Relaxed structures from a DFT study of a vacancy of O at the 180° domain wall on (100) in tetragonal BaTiO3

They can include metastable forms and reference structures, such as a clean host or a free molecule. Learned potentials proposed many of the starting structures, and made any amorphous part.

The defect with the wall at one place (Ba36O107Ti36, charge +2), relaxed in r2SCAN+rVV10:
179
Lattice="8.3186 0 0 0 7.8106 0 -0.0004 0 35.1627" pbc="T T T"
Ba 0 0.02 0.021
Ba 4.164 0.021 0.022
O 6.237 1.971 -0.002
Ba 0 3.923 0.021
Ba 4.164 3.922 0.022
O 2.079 5.877 0.001
O 6.238 5.877 -0.002
O 2.129 0.018 1.952
O 6.288 0.019 1.952
O 0.118 1.972 1.965
Ti 1.946 1.972 1.979
O 4.278 1.972 1.965
Ti 6.106 1.972 1.98
O 2.129 3.925 1.952
O 6.288 3.924 1.952
O 0.12 5.877 1.967
Ti 1.946 5.877 1.989
O 4.277 5.877 1.965
Ti 6.105 5.877 1.979
Ba 4.1 0.02 3.917
Ba 8.257 0.02 3.918
O 2.124 1.972 3.91
O 6.284 1.972 3.91
Ba 4.1 3.924 3.917
Ba 8.257 3.923 3.918
O 2.125 5.877 3.911
O 6.284 5.877 3.91
O 2.12 0.019 5.864
O 6.279 0.019 5.864
O 0.117 1.972 5.864
Ti 1.939 1.971 5.864
O 4.276 1.972 5.864
Ti 6.097 1.971 5.864
O 2.12 3.925 5.864
O 6.279 3.924 5.864
O 0.118 5.877 5.864
Ti 1.938 5.877 5.864
O 4.275 5.877 5.864
Ti 6.097 5.877 5.864
Ba 4.1 0.02 7.811
Ba 8.257 0.02 7.81
O 2.124 1.972 7.818
O 6.284 1.972 7.818
Ba 4.1 3.924 7.811
Ba 8.257 3.923 7.81
O 2.125 5.877 7.817
O 6.284 5.877 7.818
Ti 1.946 1.972 9.748
Ti 6.106 1.972 9.747
Ti 1.946 5.877 9.739
Ti 6.105 5.878 9.749
O 2.129 0.018 9.776
O 6.288 0.019 9.776
O 0.118 1.972 9.763
O 4.278 1.972 9.763
O 2.129 3.925 9.776
O 6.288 3.924 9.776
O 0.119 5.877 9.761
O 4.277 5.877 9.763
Ba 0 0.02 11.706
Ba 4.164 0.022 11.706
O 2.077 1.972 11.732
O 6.237 1.971 11.73
Ba 0 3.924 11.706
Ba 4.164 3.922 11.706
O 2.079 5.877 11.727
O 6.238 5.876 11.73
Ti 2.205 1.972 13.645
Ti 6.367 1.973 13.642
Ti 2.208 5.877 13.618
Ti 6.369 5.878 13.645
O 2.026 0.018 13.686
O 6.187 0.018 13.684
O 4.034 1.971 13.678
O 8.196 1.972 13.68
O 2.026 3.925 13.686
O 6.187 3.923 13.684
O 4.035 5.877 13.675
O 8.197 5.877 13.677
Ba 0.039 0.025 15.607
Ba 4.211 0.025 15.603
O 6.177 1.971 15.644
Ba 0.039 3.919 15.607
Ba 4.212 3.919 15.603
O 2.021 5.877 15.632
O 6.185 5.876 15.647
O 2.024 1.971 15.656
Ti 6.347 1.972 17.544
Ti 2.203 5.877 17.474
Ti 6.36 5.878 17.546
O 2.015 0.016 17.61
O 6.174 0.017 17.603
Ti 2.195 1.972 17.551
O 4.019 1.971 17.595
O 8.176 1.971 17.587
O 2.014 3.927 17.61
O 6.174 3.925 17.603
O 4.024 5.877 17.576
O 8.186 5.877 17.587
Ba 0 0.042 19.506
Ba 4.208 0.025 19.519
Ba -0.001 3.901 19.506
Ba 4.209 3.919 19.519
O 2.015 5.876 19.513
O 1.994 1.971 19.601
O 6.154 1.971 19.55
O 6.182 5.876 19.578
Ti 2.117 5.877 21.274
O 6.167 0.01 21.497
Ti 2.166 1.974 21.507
O 3.988 1.971 21.5
Ti 6.33 1.971 21.463
O 8.157 1.971 21.483
O 6.167 3.932 21.497
Ti 6.377 5.877 21.488
O 8.243 5.876 21.548
O 1.968 3.984 21.624
O 3.927 5.875 21.562
O 1.967 7.765 21.623
Ba 4.21 0.034 23.445
Ba 8.256 0.077 23.445
O 1.969 1.97 23.446
O 6.157 1.971 23.445
Ba 4.211 3.909 23.445
Ba 8.256 3.866 23.445
O 6.175 5.876 23.445
O 1.967 3.986 25.266
O 3.927 5.876 25.328
O 8.243 5.876 25.343
O 1.967 7.766 25.267
O 6.167 0.01 25.394
Ti 2.166 1.972 25.383
O 3.988 1.971 25.391
Ti 6.33 1.972 25.427
O 8.157 1.971 25.407
O 6.167 3.932 25.394
Ti 6.376 5.877 25.403
Ti 2.117 5.877 25.617
O 1.994 1.971 27.29
O 6.154 1.971 27.341
O 6.182 5.877 27.313
Ba 0 0.042 27.385
Ba 4.208 0.025 27.372
Ba 0 3.901 27.385
Ba 4.208 3.918 27.372
O 2.015 5.876 27.378
O 2.015 0.016 29.281
O 6.174 0.018 29.288
Ti 2.195 1.972 29.339
O 4.019 1.971 29.296
Ti 6.347 1.972 29.347
O 8.177 1.971 29.304
O 2.014 3.927 29.281
O 6.174 3.925 29.288
O 4.024 5.877 29.315
Ti 6.359 5.877 29.344
O 8.186 5.877 29.303
Ti 2.203 5.877 29.416
O 2.024 1.972 31.235
O 6.177 1.971 31.247
O 6.185 5.877 31.244
Ba 0.039 0.024 31.283
Ba 4.211 0.025 31.287
Ba 0.039 3.919 31.283
Ba 4.211 3.918 31.287
O 2.021 5.877 31.259
O 2.025 0.018 33.205
O 6.186 0.019 33.207
Ti 2.205 1.971 33.245
O 4.034 1.972 33.213
Ti 6.367 1.972 33.248
O 8.196 1.972 33.211
O 2.026 3.925 33.205
O 6.186 3.924 33.207
O 4.035 5.877 33.215
Ti 6.369 5.877 33.245
O 8.197 5.877 33.214
Ti 2.208 5.876 33.273
O 2.076 1.972 35.159

The defect with the wall at one place (Ba36O107Ti36, charge +2), relaxed in r2SCAN+rVV10:
179
Lattice="8.3186 0 0 0 7.8106 0 -0.0004 0 35.1627" pbc="T T T"
O 2.052 1.97 0.009
O 6.21 1.97 0.007
O 2.05 5.875 0.003
O 6.21 5.875 0.007
Ti 1.923 1.971 1.921
Ti 6.081 1.97 1.919
Ti 1.921 5.876 1.895
Ti 6.079 5.876 1.921
O 2.103 0.016 1.963
O 6.261 0.018 1.962
O 0.094 1.97 1.955
O 4.251 1.97 1.957
O 2.103 3.923 1.963
O 6.261 3.922 1.962
O 0.094 5.875 1.952
O 4.25 5.875 1.954
Ba 4.09 0.023 3.884
Ba 8.236 0.024 3.881
O 2.105 1.97 3.933
O 6.27 1.97 3.921
Ba 4.09 3.917 3.884
Ba 8.236 3.917 3.881
O 2.108 5.876 3.909
O 6.262 5.876 3.925
Ti 1.934 1.97 5.828
Ti 6.1 1.97 5.821
Ti 1.926 5.875 5.751
Ti 6.088 5.875 5.823
O 2.114 0.015 5.887
O 6.273 0.017 5.881
O 0.11 1.97 5.872
O 4.271 1.97 5.864
O 2.114 3.926 5.887
O 6.274 3.924 5.881
O 0.105 5.875 5.853
O 4.262 5.876 5.864
Ba 4.129 0.041 7.783
Ba 8.239 0.024 7.796
O 6.293 1.97 7.827
Ba 4.129 3.9 7.783
Ba 8.239 3.917 7.796
O 2.114 5.876 7.79
O 2.135 1.971 7.878
O 6.265 5.875 7.855
Ti 2.011 5.875 9.551
Ti 6.118 1.971 9.74
O 6.28 0.01 9.774
O 0.141 1.97 9.777
Ti 1.963 1.97 9.784
O 4.291 1.97 9.76
O 6.28 3.93 9.774
O 0.201 5.876 9.839
O 4.204 5.876 9.825
Ti 6.071 5.876 9.764
O 2.161 3.986 9.901
O 2.161 7.766 9.901
Ba 8.237 0.033 11.722
Ba 4.191 0.076 11.722
O 2.16 1.97 11.722
O 6.291 1.97 11.723
Ba 4.191 3.865 11.722
Ba 8.237 3.908 11.722
O 6.272 5.875 11.723
O 2.162 3.986 13.543
O 2.162 7.765 13.543
O 0.201 5.875 13.606
O 4.205 5.875 13.619
O 6.28 0.009 13.671
O 0.141 1.97 13.667
Ti 1.964 1.971 13.66
O 4.29 1.97 13.684
Ti 6.118 1.971 13.704
O 6.28 3.93 13.671
Ti 6.071 5.876 13.68
Ti 2.011 5.876 13.894
Ba 8.239 0.024 15.648
O 2.135 1.97 15.567
O 6.293 1.97 15.617
Ba 8.239 3.917 15.648
O 6.266 5.875 15.59
Ba 4.129 0.041 15.661
Ba 4.129 3.9 15.661
O 2.114 5.875 15.654
O 2.114 0.015 17.558
O 6.274 0.016 17.564
O 0.11 1.97 17.572
Ti 1.934 1.97 17.616
O 4.271 1.97 17.58
Ti 6.1 1.971 17.623
O 2.114 3.926 17.557
O 6.274 3.923 17.564
O 0.105 5.875 17.592
O 4.262 5.875 17.58
Ti 6.088 5.876 17.621
Ti 1.926 5.876 17.693
O 2.105 1.97 19.511
O 6.27 1.97 19.524
O 2.108 5.875 19.535
O 6.263 5.875 19.52
Ba 4.09 0.023 19.559
Ba 8.236 0.024 19.563
Ba 4.09 3.918 19.559
Ba 8.236 3.917 19.563
O 2.104 0.017 21.481
O 6.261 0.018 21.483
O 0.095 1.97 21.49
Ti 1.924 1.97 21.522
O 4.252 1.97 21.488
Ti 6.081 1.97 21.524
O 2.103 3.924 21.481
O 6.261 3.922 21.483
O 0.094 5.875 21.492
Ti 1.921 5.875 21.549
O 4.25 5.875 21.49
Ti 6.079 5.876 21.522
O 2.052 1.97 23.435
O 6.21 1.97 23.438
O 2.05 5.875 23.441
O 6.21 5.875 23.437
Ba 4.129 0.019 23.46
Ba 8.284 0.02 23.461
Ba 4.129 3.922 23.46
Ba 8.284 3.921 23.461
O 2 0.017 25.391
O 6.159 0.017 25.392
Ti 2.183 1.971 25.418
O 4.011 1.97 25.404
Ti 6.342 1.971 25.419
O 8.17 1.97 25.404
O 2 3.923 25.391
O 6.159 3.922 25.392
Ti 2.183 5.876 25.428
O 4.01 5.875 25.406
Ti 6.343 5.876 25.418
O 8.17 5.875 25.404
O 2.004 1.97 27.349
O 6.164 1.97 27.35
O 6.164 5.875 27.35
Ba 0.029 0.019 27.357
Ba 4.191 0.019 27.357
Ba 0.029 3.922 27.357
Ba 4.191 3.922 27.357
O 2.003 5.875 27.35
O 2.009 0.017 29.303
O 6.169 0.018 29.304
Ti 2.19 1.971 29.303
O 4.012 1.97 29.303
Ti 6.35 1.971 29.303
O 8.172 1.97 29.303
O 2.009 3.923 29.304
O 6.169 3.922 29.304
Ti 2.19 5.876 29.303
O 4.011 5.875 29.303
Ti 6.351 5.876 29.303
O 8.172 5.876 29.303
Ba 4.191 0.019 31.25
Ba 4.19 3.922 31.25
Ba 0.029 0.019 31.25
O 2.004 1.97 31.258
O 6.163 1.97 31.257
Ba 0.029 3.922 31.25
O 2.003 5.875 31.257
O 6.163 5.875 31.257
O 1.999 0.017 33.216
O 6.159 0.017 33.216
Ti 2.183 1.97 33.188
O 4.01 1.97 33.203
Ti 6.341 1.971 33.187
O 8.169 1.97 33.203
O 1.999 3.923 33.216
O 6.159 3.922 33.216
Ti 2.183 5.875 33.179
O 4.009 5.876 33.201
Ti 6.343 5.876 33.188
O 8.17 5.875 33.203
Ba 4.128 0.019 35.146
Ba 8.283 0.02 35.146
Ba 4.128 3.922 35.146
Ba 8.283 3.921 35.146

The defect with the wall at one place (Ba36O107Ti36, charge +2), relaxed in r2SCAN+rVV10:
179
Lattice="8.3186 0 0 0 7.8106 0 -0.0004 0 35.1627" pbc="T T T"
O 2.067 1.972 0.002
O 6.226 1.972 0.002
O 2.067 5.877 0.002
O 6.226 5.877 0.002
Ti 1.933 1.972 1.935
Ti 6.091 1.972 1.934
Ti 1.932 5.877 1.926
Ti 6.091 5.878 1.935
O 2.114 0.019 1.956
O 6.273 0.019 1.955
O 0.105 1.972 1.954
O 4.264 1.972 1.954
O 2.114 3.925 1.956
O 6.273 3.924 1.955
O 0.106 5.877 1.954
O 4.263 5.877 1.954
Ba 4.09 0.021 3.89
Ba 8.244 0.021 3.889
O 2.112 1.972 3.917
O 6.271 1.972 3.914
Ba 4.09 3.923 3.89
Ba 8.245 3.922 3.889
O 2.114 5.877 3.912
O 6.272 5.877 3.915
Ti 1.932 1.972 5.824
Ti 6.088 1.972 5.823
Ti 1.929 5.877 5.799
Ti 6.088 5.877 5.825
O 2.111 0.018 5.872
O 6.269 0.02 5.87
O 0.107 1.972 5.857
O 4.264 1.972 5.857
O 2.111 3.926 5.872
O 6.27 3.924 5.87
O 0.108 5.877 5.854
O 4.265 5.877 5.856
Ba 4.1 0.024 7.789
Ba 8.245 0.026 7.786
O 2.115 1.972 7.837
O 6.27 1.972 7.827
Ba 4.1 3.92 7.789
Ba 8.245 3.918 7.786
O 2.122 5.877 7.815
O 6.275 5.877 7.831
Ti 1.949 1.972 9.729
Ti 6.094 1.972 9.726
Ti 1.946 5.877 9.656
Ti 6.099 5.877 9.728
O 2.129 0.017 9.796
O 6.281 0.02 9.789
O 0.114 1.972 9.766
O 4.261 1.972 9.77
O 2.129 3.927 9.796
O 6.281 3.924 9.789
O 0.12 5.877 9.758
O 4.271 5.877 9.769
Ba 4.18 0.031 11.709
Ba 8.292 0.04 11.685
O 6.219 1.971 11.736
Ba 4.18 3.912 11.71
Ba 8.292 3.903 11.685
O 2.099 5.877 11.699
O 2.052 1.973 11.788
O 6.246 5.877 11.762
Ti 2.136 5.877 13.46
O 6.184 0.01 13.682
Ti 2.181 1.971 13.694
O 4.011 1.972 13.693
Ti 6.348 1.973 13.651
O 8.179 1.972 13.673
O 6.184 3.932 13.682
Ti 6.394 5.878 13.674
O 8.267 5.878 13.735
O 1.988 3.987 13.808
O 3.948 5.878 13.761
O 1.988 7.77 13.808
Ba 4.227 0.035 15.634
Ba 8.274 0.077 15.632
O 1.986 1.972 15.635
O 6.176 1.971 15.634
Ba 4.227 3.909 15.633
Ba 8.274 3.867 15.632
O 6.196 5.877 15.633
O 1.981 3.987 17.456
O 3.94 5.877 17.517
O 8.257 5.877 17.532
O 1.981 7.767 17.456
O 6.182 0.011 17.582
Ti 2.179 1.973 17.571
O 4.002 1.972 17.58
Ti 6.344 1.973 17.615
O 8.171 1.972 17.596
O 6.182 3.932 17.582
Ti 6.391 5.878 17.591
Ti 2.13 5.877 17.805
O 2.003 1.971 19.48
O 6.164 1.971 19.529
O 6.192 5.877 19.501
Ba 0.009 0.043 19.573
Ba 4.218 0.025 19.559
Ba 0.009 3.901 19.573
Ba 4.218 3.918 19.559
O 2.024 5.877 19.566
O 2.021 0.016 21.469
O 6.18 0.018 21.476
Ti 2.201 1.972 21.526
O 4.026 1.972 21.484
Ti 6.352 1.972 21.534
O 8.182 1.972 21.492
O 2.021 3.927 21.469
O 6.18 3.925 21.476
O 4.029 5.877 21.504
Ti 6.365 5.877 21.532
O 8.191 5.877 21.492
Ti 2.208 5.877 21.604
O 2.026 1.972 23.422
O 6.178 1.971 23.435
O 2.022 5.877 23.447
O 6.186 5.877 23.431
Ba 0.041 0.025 23.47
Ba 4.213 0.025 23.474
Ba 0.041 3.919 23.47
Ba 4.213 3.919 23.474
O 2.029 0.018 25.388
O 6.19 0.019 25.39
Ti 2.208 1.972 25.432
O 4.032 1.972 25.404
Ti 6.369 1.972 25.434
O 8.193 1.972 25.401
O 2.029 3.925 25.388
O 6.19 3.924 25.39
O 4.032 5.877 25.406
Ti 6.371 5.877 25.432
O 8.194 5.877 25.404
Ti 2.211 5.877 25.459
O 2.026 1.972 27.343
O 6.186 1.972 27.345
O 2.025 5.877 27.348
O 6.186 5.877 27.345
Ba 0.05 0.021 27.367
Ba 4.214 0.021 27.369
Ba 0.05 3.923 27.367
Ba 4.214 3.923 27.369
O 2.03 0.019 29.299
O 6.19 0.02 29.3
Ti 2.211 1.972 29.321
O 4.033 1.972 29.306
Ti 6.371 1.972 29.322
O 8.193 1.972 29.306
O 2.03 3.925 29.299
O 6.19 3.924 29.3
Ti 2.212 5.877 29.33
O 4.033 5.877 29.308
Ti 6.372 5.877 29.321
O 8.194 5.877 29.307
Ba 0.049 0.02 31.261
Ba 4.211 0.02 31.262
O 2.025 1.972 31.253
O 6.184 1.972 31.254
Ba 0.049 3.924 31.261
Ba 4.211 3.923 31.262
O 2.024 5.877 31.254
O 6.184 5.877 31.254
O 2.02 0.019 33.212
O 6.179 0.019 33.212
Ti 2.202 1.971 33.206
O 4.029 1.972 33.206
Ti 6.362 1.972 33.206
O 8.189 1.972 33.206
O 2.02 3.925 33.212
O 6.179 3.924 33.212
Ti 2.202 5.876 33.206
O 4.028 5.877 33.205
Ti 6.362 5.877 33.206
O 8.189 5.877 33.206
Ba 4.146 0.02 35.156
Ba 8.303 0.02 35.156
Ba 4.146 3.924 35.156
Ba 8.303 3.924 35.156

The defect with the wall at one place (Ba36O107Ti36, charge +2), relaxed in r2SCAN+rVV10:
179
Lattice="8.3186 0 0 0 7.8106 0 -0.0004 0 35.1627" pbc="T T T"
O 2.062 1.972 0.003
O 6.222 1.972 0.002
O 2.062 5.877 0.002
O 6.221 5.877 0.002
Ti 1.927 1.972 1.936
Ti 6.085 1.972 1.935
Ti 1.926 5.877 1.927
Ti 6.085 5.877 1.936
O 2.108 0.019 1.956
O 6.267 0.019 1.956
O 0.099 1.972 1.955
O 4.258 1.972 1.954
O 2.108 3.925 1.956
O 6.267 3.924 1.956
O 0.1 5.877 1.954
O 4.257 5.877 1.954
Ba 4.082 0.021 3.891
Ba 8.237 0.021 3.889
O 2.105 1.972 3.917
O 6.263 1.972 3.915
Ba 4.082 3.923 3.891
Ba 8.237 3.923 3.889
O 2.105 5.877 3.912
O 6.263 5.877 3.915
Ti 1.922 1.972 5.827
Ti 6.08 1.972 5.824
Ti 1.919 5.877 5.8
Ti 6.078 5.877 5.826
O 2.102 0.018 5.872
O 6.26 0.019 5.87
O 0.098 1.972 5.856
O 4.256 1.972 5.859
O 2.102 3.926 5.872
O 6.26 3.924 5.87
O 0.098 5.877 5.854
O 4.255 5.877 5.856
Ba 4.087 0.025 7.789
Ba 8.234 0.025 7.786
O 2.102 1.972 7.838
O 6.27 1.972 7.826
Ba 4.087 3.919 7.789
Ba 8.234 3.918 7.786
O 2.107 5.877 7.814
O 6.262 5.877 7.83
Ti 1.927 1.971 9.734
Ti 6.093 1.972 9.725
Ti 1.919 5.877 9.656
Ti 6.084 5.878 9.727
O 2.106 0.016 9.791
O 6.267 0.018 9.786
O 0.101 1.972 9.78
O 4.263 1.972 9.764
O 2.106 3.929 9.791
O 6.267 3.925 9.787
O 0.098 5.877 9.756
O 4.257 5.877 9.769
Ba 4.118 0.042 11.685
Ba 8.226 0.026 11.703
O 6.267 1.971 11.735
Ba 4.118 3.902 11.685
Ba 8.227 3.918 11.703
O 2.101 5.878 11.697
O 2.128 1.972 11.776
O 6.258 5.877 11.763
Ti 2.012 5.877 13.457
Ti 6.079 1.972 13.646
O 6.257 0.013 13.681
O 0.13 1.972 13.664
Ti 1.964 1.972 13.685
O 4.254 1.972 13.672
O 6.257 3.93 13.681
O 4.187 5.877 13.724
Ti 6.048 5.878 13.671
O 2.157 3.986 13.808
O 0.2 5.877 13.761
O 2.157 7.769 13.808
Ba 8.252 0.059 15.593
O 2.067 1.972 15.63
O 6.226 1.971 15.63
Ba 8.252 3.885 15.593
O 6.226 5.877 15.63
Ba 4.2 0.059 15.667
Ba 4.2 3.885 15.667
O 1.977 3.986 17.452
O 3.933 5.877 17.499
O 8.265 5.877 17.536
O 1.977 7.769 17.452
O 6.195 0.012 17.579
Ti 2.17 1.972 17.574
O 4.004 1.972 17.596
Ti 6.373 1.973 17.613
O 8.198 1.972 17.587
O 6.195 3.93 17.579
Ti 6.404 5.878 17.588
Ti 2.122 5.877 17.802
O 2.006 1.972 19.483
O 6.185 1.971 19.525
O 6.194 5.877 19.497
Ba 0.016 0.042 19.574
Ba 4.226 0.026 19.557
Ba 0.016 3.902 19.574
Ba 4.226 3.918 19.557
O 2.033 5.877 19.563
O 2.027 0.016 21.469
O 6.185 0.018 21.474
Ti 2.207 1.972 21.525
O 4.033 1.972 21.48
Ti 6.359 1.972 21.534
O 8.189 1.972 21.495
O 2.027 3.928 21.469
O 6.185 3.925 21.474
O 4.035 5.877 21.503
Ti 6.369 5.878 21.531
O 8.195 5.877 21.49
Ti 2.215 5.877 21.604
O 2.032 1.972 23.422
O 6.182 1.972 23.434
O 2.026 5.877 23.446
O 6.19 5.877 23.43
Ba 0.046 0.025 23.47
Ba 4.218 0.026 23.474
Ba 0.046 3.919 23.47
Ba 4.218 3.918 23.474
O 2.032 0.018 25.388
O 6.192 0.019 25.39
Ti 2.211 1.972 25.432
O 4.035 1.972 25.404
Ti 6.372 1.972 25.435
O 8.196 1.972 25.4
O 2.032 3.925 25.388
O 6.192 3.924 25.39
O 4.035 5.877 25.406
Ti 6.374 5.877 25.432
O 8.197 5.877 25.403
Ti 2.214 5.877 25.459
O 2.027 1.972 27.342
O 6.188 1.972 27.345
O 2.027 5.877 27.348
O 6.187 5.877 27.344
Ba 0.052 0.021 27.368
Ba 4.216 0.021 27.369
Ba 0.052 3.923 27.368
Ba 4.216 3.923 27.369
O 2.03 0.019 29.299
O 6.19 0.019 29.3
Ti 2.211 1.972 29.322
O 4.033 1.972 29.306
Ti 6.371 1.972 29.323
O 8.193 1.972 29.307
O 2.03 3.925 29.299
O 6.19 3.924 29.3
Ti 2.212 5.877 29.331
O 4.033 5.877 29.308
Ti 6.372 5.877 29.322
O 8.194 5.877 29.307
Ba 0.047 0.02 31.262
Ba 4.209 0.02 31.262
O 2.023 1.972 31.253
O 6.182 1.972 31.253
Ba 0.047 3.924 31.262
Ba 4.209 3.924 31.262
O 2.022 5.877 31.254
O 6.182 5.877 31.253
O 2.016 0.019 33.212
O 6.176 0.019 33.212
Ti 2.199 1.972 33.207
O 4.026 1.972 33.206
Ti 6.358 1.972 33.207
O 8.185 1.972 33.206
O 2.016 3.925 33.212
O 6.176 3.924 33.212
Ti 2.199 5.877 33.207
O 4.025 5.877 33.206
Ti 6.359 5.878 33.207
O 8.186 5.877 33.206
Ba 4.141 0.02 35.157
Ba 8.298 0.02 35.157
Ba 4.141 3.924 35.157
Ba 8.298 3.924 35.157

The defect with the wall at one place (Ba36O107Ti36, charge +2), relaxed in r2SCAN+rVV10:
179
Lattice="8.3186 0 0 0 7.8106 0 -0.0004 0 35.1627" pbc="T T T"
O 2.06 1.972 0.003
O 6.219 1.972 0.003
O 2.06 5.877 0.002
O 6.219 5.877 0.003
Ti 1.926 1.972 1.938
Ti 6.085 1.972 1.937
Ti 1.925 5.877 1.928
Ti 6.084 5.878 1.938
O 2.107 0.019 1.957
O 6.266 0.019 1.956
O 0.099 1.972 1.956
O 4.257 1.972 1.956
O 2.107 3.925 1.957
O 6.266 3.924 1.956
O 0.099 5.877 1.955
O 4.256 5.877 1.955
Ba 4.083 0.021 3.892
Ba 8.237 0.021 3.89
O 2.106 1.972 3.918
O 6.264 1.972 3.915
Ba 4.083 3.923 3.892
Ba 8.237 3.923 3.891
O 2.106 5.877 3.912
O 6.264 5.877 3.915
Ti 1.924 1.972 5.828
Ti 6.082 1.972 5.825
Ti 1.922 5.877 5.801
Ti 6.08 5.877 5.828
O 2.104 0.018 5.872
O 6.262 0.02 5.87
O 0.101 1.972 5.857
O 4.258 1.972 5.859
O 2.104 3.925 5.872
O 6.262 3.924 5.87
O 0.1 5.877 5.854
O 4.257 5.877 5.857
Ba 4.091 0.025 7.79
Ba 8.237 0.025 7.786
O 2.107 1.972 7.838
O 6.273 1.972 7.826
Ba 4.091 3.919 7.79
Ba 8.237 3.918 7.786
O 2.11 5.877 7.814
O 6.265 5.877 7.829
Ti 1.932 1.971 9.734
Ti 6.099 1.972 9.726
Ti 1.924 5.877 9.656
Ti 6.086 5.877 9.728
O 2.112 0.017 9.791
O 6.271 0.018 9.785
O 0.107 1.972 9.777
O 4.269 1.972 9.768
O 2.112 3.928 9.791
O 6.271 3.925 9.785
O 0.103 5.877 9.757
O 4.26 5.877 9.768
Ba 4.123 0.043 11.687
Ba 8.233 0.025 11.701
O 6.287 1.971 11.732
Ba 4.123 3.902 11.687
Ba 8.233 3.918 11.701
O 2.107 5.878 11.695
O 2.129 1.972 11.781
O 6.259 5.877 11.76
Ti 2.002 5.878 13.455
Ti 6.107 1.973 13.645
O 6.269 0.011 13.679
O 0.131 1.972 13.681
Ti 1.953 1.973 13.689
O 4.28 1.972 13.664
O 6.269 3.932 13.679
O 0.192 5.877 13.744
O 4.194 5.877 13.728
Ti 6.06 5.878 13.67
O 2.151 3.987 13.805
O 2.151 7.767 13.805
Ba 8.224 0.035 15.627
Ba 4.177 0.077 15.628
O 2.146 1.972 15.626
O 6.274 1.971 15.627
Ba 4.177 3.867 15.628
Ba 8.224 3.909 15.627
O 6.254 5.877 15.628
O 2.145 3.986 17.453
O 0.184 5.877 17.5
O 4.184 5.877 17.526
O 2.145 7.769 17.453
O 6.267 0.01 17.579
O 0.122 1.972 17.568
Ti 1.951 1.971 17.566
O 4.271 1.972 17.587
Ti 6.103 1.973 17.609
O 6.267 3.932 17.579
Ti 6.057 5.878 17.585
Ti 1.997 5.877 17.8
O 2.08 1.972 19.473
O 6.232 1.971 19.525
O 6.205 5.877 19.499
Ba 4.159 0.04 19.575
Ba 8.271 0.032 19.551
Ba 4.159 3.904 19.575
Ba 8.271 3.913 19.551
O 2.033 5.877 19.562
O 2.003 0.017 21.465
O 6.169 0.019 21.472
Ti 2.183 1.972 21.531
O 4.018 1.972 21.495
Ti 6.356 1.972 21.534
O 8.189 1.972 21.49
O 2.003 3.927 21.465
O 6.169 3.924 21.472
O 4.012 5.877 21.502
Ti 6.352 5.878 21.531
O 8.18 5.877 21.492
Ti 2.186 5.877 21.605
O 2.017 1.972 23.424
O 6.181 1.972 23.434
O 2.01 5.877 23.446
O 6.176 5.877 23.43
Ba 0.032 0.024 23.471
Ba 4.206 0.026 23.474
Ba 0.032 3.92 23.471
Ba 4.206 3.918 23.474
O 2.021 0.018 25.388
O 6.181 0.019 25.39
Ti 2.2 1.972 25.435
O 4.024 1.972 25.403
Ti 6.363 1.972 25.436
O 8.187 1.972 25.404
O 2.021 3.925 25.388
O 6.181 3.924 25.39
O 4.024 5.877 25.406
Ti 6.362 5.878 25.434
O 8.185 5.877 25.404
Ti 2.203 5.878 25.461
O 2.019 1.972 27.343
O 6.178 1.972 27.346
O 2.017 5.877 27.348
O 6.178 5.877 27.345
Ba 0.042 0.021 27.369
Ba 4.207 0.021 27.37
Ba 0.042 3.923 27.369
Ba 4.207 3.923 27.37
O 2.023 0.018 29.3
O 6.183 0.019 29.301
Ti 2.204 1.972 29.324
O 4.026 1.972 29.308
Ti 6.364 1.972 29.325
O 8.186 1.972 29.308
O 2.023 3.925 29.3
O 6.183 3.924 29.301
Ti 2.204 5.877 29.333
O 4.025 5.877 29.309
Ti 6.364 5.877 29.324
O 8.186 5.877 29.308
Ba 0.042 0.02 31.263
Ba 4.204 0.02 31.263
O 2.017 1.972 31.254
O 6.177 1.972 31.254
Ba 0.042 3.924 31.263
Ba 4.204 3.924 31.263
O 2.017 5.877 31.255
O 6.177 5.877 31.254
O 2.013 0.019 33.212
O 6.172 0.019 33.213
Ti 2.195 1.972 33.209
O 4.022 1.972 33.207
Ti 6.355 1.972 33.209
O 8.182 1.972 33.207
O 2.013 3.925 33.212
O 6.172 3.924 33.213
Ti 2.195 5.877 33.209
O 4.021 5.877 33.206
Ti 6.355 5.878 33.209
O 8.182 5.877 33.207
Ba 4.139 0.02 35.158
Ba 8.296 0.02 35.158
Ba 4.139 3.924 35.158
Ba 8.296 3.924 35.158
